Relaxed surfaces of Nb4O13Ba4Hf2 (I4/mmm)

Miller indices refer to the conventional cell with roughly a = 4.2 Å, c = 38.1 Å. A slab's termination, or an adsorbate's site, needn't be the most stable one. Unless it was free, the lattice is the bulk crystal's, which may come from another functional.

A (001) slab (4 Ba, 2 Hf, 4 Nb and 13 O atoms), relaxed in r2SCAN:
23
Lattice="4.1831 0 0 0 4.1831 0 0 0 32.4059" pbc="T T F"
O 0 0 7.923
Ba 2.092 2.092 8.044
Hf 0 0 9.957
O 2.092 0 9.98
O 0 2.092 9.98
O 0 0 12.081
Ba 2.092 2.092 12.098
O 2.092 0 14.09
O 0 2.092 14.09
Nb 0 0 14.177
Nb 2.092 0 16.203
Nb 0 2.092 16.203
O 2.092 2.092 16.203
Nb 0 0 18.229
O 2.092 0 18.316
O 0 2.092 18.316
O 0 0 20.325
Ba 2.092 2.092 20.308
Hf 0 0 22.449
O 2.092 0 22.426
O 0 2.092 22.426
Ba 2.092 2.092 24.362
O 0 0 24.483

A (100) slab (20 Ba, 10 Hf, 20 Nb and 65 O atoms), relaxed in r2SCAN:
115
Lattice="4.1831 0 0 0 38.2476 0 0 0 24.1662" pbc="T T F"
O 2.092 2.081 7.732
O 2.092 36.167 7.732
Nb 2.092 0 7.943
O 2.092 6.21 7.948
O 2.092 12.818 7.897
O 2.092 17.023 7.925
O 0 19.124 7.856
O 2.092 21.225 7.925
O 2.092 25.43 7.897
O 2.092 32.037 7.948
Nb 0 2.087 7.982
O 0 4.11 8
Hf 0 6.264 8.047
Ba 0 10.97 8.028
Ba 0 15.106 8.045
Nb 2.092 19.124 7.969
Ba 0 23.141 8.045
Ba 0 27.277 8.028
Hf 0 31.983 8.047
O 0 34.138 8
Nb 0 36.16 7.982
O 0 8.29 8.195
O 0 29.958 8.195
Nb 0 0 9.921
Hf 2.092 12.923 9.942
O 2.092 15.015 9.907
Nb 2.092 17.148 9.944
Nb 0 19.124 9.923
Nb 2.092 21.1 9.944
O 2.092 23.232 9.907
Hf 2.092 25.325 9.942
O 2.092 0 9.961
O 0 2.112 9.961
Ba 2.092 4.126 9.952
O 0 6.129 10.004
Ba 2.092 8.198 9.986
O 2.092 10.828 9.982
O 0 12.941 9.979
O 0 17.011 10.011
O 0 21.236 10.011
O 0 25.307 9.979
O 2.092 27.42 9.982
Ba 2.092 30.05 9.986
O 0 32.118 10.004
Ba 2.092 34.122 9.952
O 0 36.135 9.961
Nb 2.092 0 12.083
Nb 0 2.008 12.083
O 2.092 2.1 12.083
O 0 4.102 12.083
Hf 0 6.209 12.083
O 2.092 6.176 12.083
O 0 8.272 12.083
Ba 0 10.99 12.083
O 2.092 12.942 12.083
Ba 0 15.046 12.083
O 2.092 17.021 12.083
O 0 19.124 12.083
Nb 2.092 19.124 12.083
O 2.092 21.227 12.083
Ba 0 23.201 12.083
O 2.092 25.306 12.083
Ba 0 27.258 12.083
O 0 29.976 12.083
Hf 0 32.039 12.083
O 2.092 32.072 12.083
O 0 34.146 12.083
O 2.092 36.148 12.083
Nb 0 36.239 12.083
Nb 0 0 14.246
O 2.092 0 14.205
O 0 2.112 14.206
Ba 2.092 4.126 14.214
O 0 6.129 14.162
Ba 2.092 8.198 14.18
O 2.092 10.828 14.184
O 0 12.941 14.187
Hf 2.092 12.923 14.224
O 0 17.011 14.155
Nb 2.092 17.148 14.222
Nb 0 19.124 14.243
Nb 2.092 21.1 14.222
O 0 21.236 14.155
O 0 25.307 14.187
Hf 2.092 25.325 14.224
O 2.092 27.42 14.184
Ba 2.092 30.05 14.18
O 0 32.118 14.162
Ba 2.092 34.122 14.214
O 0 36.135 14.206
O 2.092 15.015 14.259
O 2.092 23.232 14.259
O 0 8.29 15.971
O 0 29.958 15.971
Hf 0 6.264 16.119
Ba 0 10.97 16.139
Ba 0 15.106 16.121
Ba 0 23.141 16.121
Ba 0 27.277 16.139
Hf 0 31.983 16.119
Nb 2.092 0 16.223
Nb 0 2.087 16.184
O 0 4.11 16.167
O 2.092 6.21 16.218
O 2.092 17.023 16.241
Nb 2.092 19.124 16.197
O 2.092 21.225 16.241
O 2.092 32.037 16.218
O 0 34.138 16.167
Nb 0 36.16 16.184
O 2.092 12.818 16.269
O 0 19.124 16.31
O 2.092 25.43 16.269
O 2.092 2.081 16.434
O 2.092 36.167 16.434

A (101) slab (12 Ba, 6 Hf, 12 Nb and 39 O atoms), relaxed in r2SCAN with the first 25 atoms held:
69
Lattice="4.1831 0 0 -2.0915 19.2378 0 0 0 28.0478" pbc="T T F"
O 2.092 12.387 11.831
Ba 0 14.463 12.058
O 2.092 16.455 12.276
O 0 18.556 12.506
Nb 2.092 18.556 12.506
O 0 1.418 12.736
Ba 2.092 3.41 12.953
O 0 5.486 13.18
Ba 2.092 7.438 13.394
O 2.092 10.075 13.682
Hf 2.092 12.139 13.908
O 0 12.16 13.91
O 2.092 14.229 14.137
O 0 16.228 14.355
Nb 2.092 16.316 14.365
Nb 0 18.328 14.585
Nb 0 1.102 14.805
O 2.092 1.191 14.815
O 0 3.189 15.033
Hf 0 5.279 15.262
O 2.092 5.259 15.26
O 0 7.344 15.488
Ba 0 9.981 15.776
O 2.092 11.932 15.99
Ba 0 14.008 16.217
Ba 0 15.134 8.1
O 2.092 16.899 8.142
O 0 18.992 8.311
Nb 2.092 18.999 8.437
O 0 1.85 8.6
Ba 2.092 3.746 8.927
O 0 6.02 9.021
Ba 2.092 7.816 9.324
O 0 12.632 9.596
O 2.092 14.588 9.734
O 2.092 10.437 9.803
Hf 2.092 12.42 9.873
O 0 16.657 10.229
Nb 2.092 16.803 10.162
Nb 0 18.781 10.363
Nb 0 1.518 10.593
O 2.092 1.635 10.672
O 0 3.641 10.785
Hf 0 5.713 11.051
O 2.092 5.688 11.075
O 0 7.792 11.29
Ba 0 10.333 11.695
O 2.092 16.019 16.481
O 0 18.104 16.707
Nb 2.092 18.107 16.748
O 0 0.972 16.941
Ba 2.092 3.021 17.17
O 0 4.939 17.325
Ba 2.092 7.111 17.59
O 2.092 9.636 17.627
O 0 11.687 17.99
Hf 2.092 11.671 18.167
O 2.092 13.886 18.186
Nb 2.092 15.797 18.453
O 0 15.822 18.713
Nb 0 17.902 18.704
Nb 0 0.754 18.909
O 0 2.696 19.111
O 2.092 0.695 19.159
Hf 0 4.923 19.29
O 2.091 4.774 19.377
O 0 6.885 19.359
Ba 0 9.645 19.939
O 2.092 11.012 20.027

A (102) slab (20 Ba, 10 Hf, 20 Nb and 65 O atoms), relaxed in r2SCAN with the first 43 atoms held:
115
Lattice="4.1831 0 0 0 39.1519 0 0 0 25.7351" pbc="T T F"
Ba 0 9.809 11.122
O 0 29.253 11.093
O 0 0.723 11.276
Nb 2.092 20.212 11.257
O 0 20.299 11.276
O 2.092 11.726 11.542
Hf 0 31.282 11.537
O 2.092 31.302 11.542
Ba 2.092 2.681 11.704
O 2.092 22.263 11.705
Ba 0 13.767 11.988
O 0 33.336 11.986
O 0 4.721 12.15
O 0 24.297 12.15
Hf 2.092 24.317 12.155
O 2.092 15.724 12.416
O 2.092 35.3 12.416
Nb 0 35.387 12.435
Ba 2.092 6.639 12.57
O 2.092 26.346 12.599
O 0 17.788 12.868
Nb 2.092 17.788 12.868
Nb 2.092 37.364 12.868
O 2.092 9.23 13.137
Ba 2.092 28.938 13.165
Nb 0 0.189 13.3
O 2.092 0.276 13.319
O 2.092 19.852 13.319
O 0 11.279 13.585
Hf 2.092 11.259 13.58
O 0 30.855 13.585
O 0 2.24 13.749
Ba 0 21.81 13.747
O 2.092 13.313 14.03
Ba 2.092 32.896 14.031
Hf 0 4.294 14.198
O 2.092 4.274 14.194
O 2.092 23.85 14.194
O 0 15.277 14.459
Nb 2.092 15.364 14.478
O 0 34.853 14.459
O 0 6.323 14.642
Ba 0 25.768 14.613
O 0 25.144 7.981
Ba 0 14.927 8.12
O 0 34.418 8.077
O 2.092 36.377 8.158
O 0 6.116 8.281
Hf 2.092 25.471 8.284
O 2.092 16.661 8.358
Nb 0 36.226 8.408
Ba 2.092 7.44 8.511
O 0 18.724 8.754
Nb 2.092 18.703 8.883
O 2.092 27.238 8.898
Nb 2.092 38.332 8.861
O 2.092 1.236 9.142
Ba 2.092 29.978 9.192
Nb 0 1.175 9.339
O 2.092 10.126 9.285
O 2.092 20.772 9.28
O 0 12.306 9.365
O 0 31.544 9.481
Hf 2.092 12.043 9.576
O 2.092 14.204 9.709
Ba 0 22.459 9.692
O 0 3.088 9.769
Ba 2.092 33.682 9.761
Hf 0 5.228 10.048
O 2.092 24.602 10.008
O 2.092 5.276 10.219
O 0 35.789 10.346
O 0 16.169 10.407
Nb 2.092 16.327 10.361
O 0 7.283 10.843
Nb 0 18.26 10.773
Ba 0 26.815 10.762
Nb 0 37.837 10.801
O 2.092 37.834 10.81
O 0 28.293 14.892
Nb 0 36.891 14.934
O 2.092 36.894 14.925
Ba 0 8.762 14.973
Nb 0 17.316 14.962
O 0 19.408 15.328
Nb 2.092 19.25 15.374
O 0 38.939 15.389
O 2.092 30.3 15.516
O 2.092 10.975 15.728
Hf 0 30.348 15.687
Ba 2.092 1.894 15.974
Ba 0 13.118 16.043
O 2.092 21.373 16.026
O 0 32.488 15.966
Hf 2.092 23.534 16.159
O 0 4.032 16.254
O 0 23.271 16.371
O 2.092 25.45 16.45
Nb 0 34.401 16.396
Ba 2.092 5.599 16.543
O 2.092 14.804 16.455
O 2.092 34.34 16.593
O 2.092 8.339 16.837
Nb 2.092 16.873 16.852
Nb 2.092 36.397 16.874
O 0 16.852 16.981
Ba 2.092 28.136 17.224
Nb 0 38.502 17.327
O 2.092 18.916 17.377
Hf 2.092 10.106 17.451
O 0 29.461 17.454
Ba 0 20.649 17.615
O 2.092 38.351 17.577
O 0 1.159 17.658
O 0 10.433 17.754

A (103) slab (12 Ba, 6 Hf, 12 Nb and 39 O atoms), relaxed in r2SCAN with the first 29 atoms held:
69
Lattice="4.1831 0 0 -2.0915 20.1269 0 0 0 28.9837" pbc="T T F"
Hf 0 2.003 12.429
O 2.092 1.984 12.423
O 0 9.015 12.529
Hf 2.092 8.995 12.522
O 0 15.563 12.476
Nb 2.092 15.563 12.476
O 0 3.977 13.077
O 2.092 17.57 13.135
O 2.092 10.993 13.178
O 0 12.903 13.804
Nb 2.092 12.987 13.832
Ba 0 19.474 13.759
Ba 0 6.497 13.904
O 0 1.332 14.41
O 2.092 8.362 14.516
Nb 0 14.91 14.463
Ba 2.092 3.197 15.022
Nb 2.092 16.834 15.094
O 0 16.918 15.122
Ba 0 10.347 15.167
O 2.092 18.828 15.749
O 2.092 5.717 15.849
O 2.092 12.251 15.792
Hf 0 0.699 16.404
O 2.092 0.68 16.398
O 0 7.71 16.503
Hf 2.092 7.691 16.497
O 0 14.258 16.45
Nb 2.092 14.258 16.45
O 2.092 8.408 8.288
Hf 2.092 10.344 8.7
O 0 10.38 8.666
O 2.092 12.365 9.315
Ba 0 7.899 9.639
O 0 14.305 9.704
Nb 2.092 14.276 9.921
Ba 2.092 0.683 10.032
O 0 2.721 10.486
O 2.092 9.801 10.606
Nb 0 16.178 10.56
O 0 18.263 10.863
Nb 2.092 17.971 11.099
Ba 2.092 4.426 11.187
Ba 0 11.697 11.172
O 0 0.035 11.66
O 2.092 13.577 11.793
O 2.092 6.956 11.885
O 0 2.734 17.01
O 2.092 16.246 17.081
O 2.092 9.642 17.164
O 0 11.539 17.71
Ba 0 18.093 17.738
Ba 0 5.34 17.787
Nb 2.092 11.67 17.79
O 2.092 20.069 18.317
O 2.092 6.937 18.429
Nb 0 13.525 18.49
Ba 0 9.154 19.02
O 0 15.567 19.056
Ba 2.092 1.865 19.195
Nb 2.092 15.637 19.288
O 2.092 17.548 19.583
O 2.092 10.804 19.691
Hf 2.092 19.593 20.233
Nb 2.092 12.737 20.26
O 0 19.514 20.269
O 0 12.759 20.382
O 0 1.394 20.583
O 2.092 14.714 20.864
